Relaxed structures from a DFT study of S on O's site next to interstitial F in SiO2 (P3221)

They can include metastable forms, forms that only their symmetry keeps from distorting, and reference structures, such as a clean host or a free molecule. Many lattices were held, and may come from another functional. Learned potentials proposed many of the starting structures, and made any amorphous part.

A supercell with the defect (1 F, 95 O, 1 S and 48 Si atoms, charge -1), relaxed in r2SCAN:
145
Lattice="-12.2981 4.2602 0 -2.4596 -12.7805 0 7.3788 4.2602 10.8321" pbc="T T T"
Si -6.038 -10.523 0.027
Si -8.535 -6.251 0.006
Si -3.609 -6.283 0.013
Si -6.046 -1.996 0.015
Si -8.612 2.22 0.088
O -11.992 -6.072 0.54
O -9.485 -1.783 0.632
O -4.581 -1.703 0.623
O -11.957 2.484 0.647
O -7.092 2.455 0.594
O -4.578 -10.308 0.678
O -2.154 -6.054 0.664
O -7.091 -5.979 0.67
O -11.962 -2.454 1.134
O -2.133 -2.482 1.14
O -2.118 -11.064 1.175
O -9.551 -6.788 1.151
O -4.631 -6.771 1.163
O -7.004 -2.543 1.195
O -4.613 1.773 1.175
O -9.512 1.855 1.386
Si -3.571 -10.82 1.825
Si -11.027 -6.521 1.757
Si -6.084 -6.516 1.812
Si -1.115 -6.537 1.809
Si -8.481 -2.3 1.795
Si -3.592 -2.241 1.782
Si -6.091 1.994 1.777
Si -11.027 2.036 1.893
O -1.579 -7.96 2.419
O -6.611 -7.902 2.444
O -8.963 -3.727 2.372
O -4.16 -3.626 2.384
O -6.6 0.616 2.444
O -11.595 -7.86 2.455
O 0.735 -3.611 2.51
O -1.64 0.582 2.475
O -10.971 -5.348 2.87
O -6.051 3.131 2.932
O -3.494 -9.694 2.974
O -6.015 -5.394 2.972
O -1.077 -5.428 2.983
O -8.434 -1.177 2.96
O -3.528 -1.154 2.977
O 1.252 -1.081 3.038
Si -9.999 -4.228 3.512
Si -7.569 -8.519 3.59
Si -2.571 -8.516 3.575
Si -5.086 -4.222 3.571
Si -7.535 -0.005 3.609
Si -2.596 -0.014 3.634
Si -10.052 4.303 3.636
Si -0.181 -4.274 3.67
O -10.827 -2.944 4
O -3.536 -7.318 4.052
O -8.501 -7.359 4.211
O -6.017 -3.071 4.213
O -1.153 -3.146 4.301
O -8.471 1.143 4.251
O -3.525 1.15 4.253
O 1.318 1.174 4.31
O -9.17 -4.873 4.744
O -4.14 -4.825 4.726
O -9.066 3.658 4.746
O -1.713 -9.109 4.807
O 0.772 -4.849 4.835
O -6.587 -0.587 4.783
O -1.687 -0.633 4.816
O -4.189 3.63 4.761
Si -3.642 -6.261 5.278
Si 1.357 -6.277 5.352
Si -8.591 -6.238 5.376
Si -6.055 -1.977 5.406
Si -8.526 2.285 5.396
Si -3.629 2.268 5.417
Si -1.171 -2.02 5.462
Si 1.269 2.301 5.473
O -2.177 -6.074 5.913
O -9.411 -1.776 5.898
O -7.145 -5.964 6.021
O -4.577 -1.749 6.012
O -7.062 2.525 6.036
O 0.306 -1.795 6.068
O 2.743 2.443 6.095
O -2.184 2.525 6.088
O -4.748 -6.872 6.29
O -7.09 5.993 6.55
O -7.016 -2.487 6.6
O 2.793 -2.453 6.584
O -4.627 1.744 6.576
O -2.155 -2.487 6.656
O 0.27 1.824 6.652
S 0.321 -7.287 6.772
Si -6.095 -6.553 7.104
Si -8.522 -2.265 7.156
Si 1.332 -2.252 7.232
Si -3.641 -2.242 7.238
Si -6.085 1.999 7.216
Si 3.775 1.977 7.241
Si -1.211 1.979 7.264
Si -1.702 -6.425 7.454
O -9.017 -3.643 7.839
O -1.712 0.54 7.806
O -6.622 0.617 7.845
O -4.17 4.848 7.764
O -4.207 -3.58 7.894
O 0.889 -3.632 7.91
O 3.284 0.578 7.878
O 0.476 4.818 7.975
F -3.171 -5.893 8.075
O -5.963 -5.479 8.299
O 3.778 -5.386 8.312
O -3.623 -1.118 8.398
O 1.367 -1.117 8.385
O -6.002 3.1 8.399
O 3.904 3.051 8.439
O -0.943 -5.393 8.455
O -1.245 2.97 8.541
Si 2.342 -8.512 9.009
Si -5.085 -4.334 9.012
Si -7.563 -0.026 8.994
Si -2.638 -0.008 9.016
Si 2.33 -0.006 9.039
Si -5.047 4.264 8.99
Si -0.054 -4.249 9.066
Si -0.359 4.171 9.173
O -3.536 1.173 9.643
O -5.965 5.413 9.649
O 1.423 -7.404 9.729
O -6.085 -3.224 9.652
O -1.007 -3.09 9.674
O 3.832 -3.137 9.676
O 1.417 1.158 9.673
O -1.332 5.192 9.952
O -6.637 -0.697 10.135
O -4.084 3.672 10.15
O -1.71 -0.621 10.189
O 3.253 -0.636 10.206
O 5.776 3.663 10.166
O -4.248 -4.935 10.263
O 0.873 -4.843 10.255
O 0.709 3.615 10.256
Si -6.094 -2.074 10.779
Si -3.569 2.292 10.808
Si 6.265 2.275 10.813
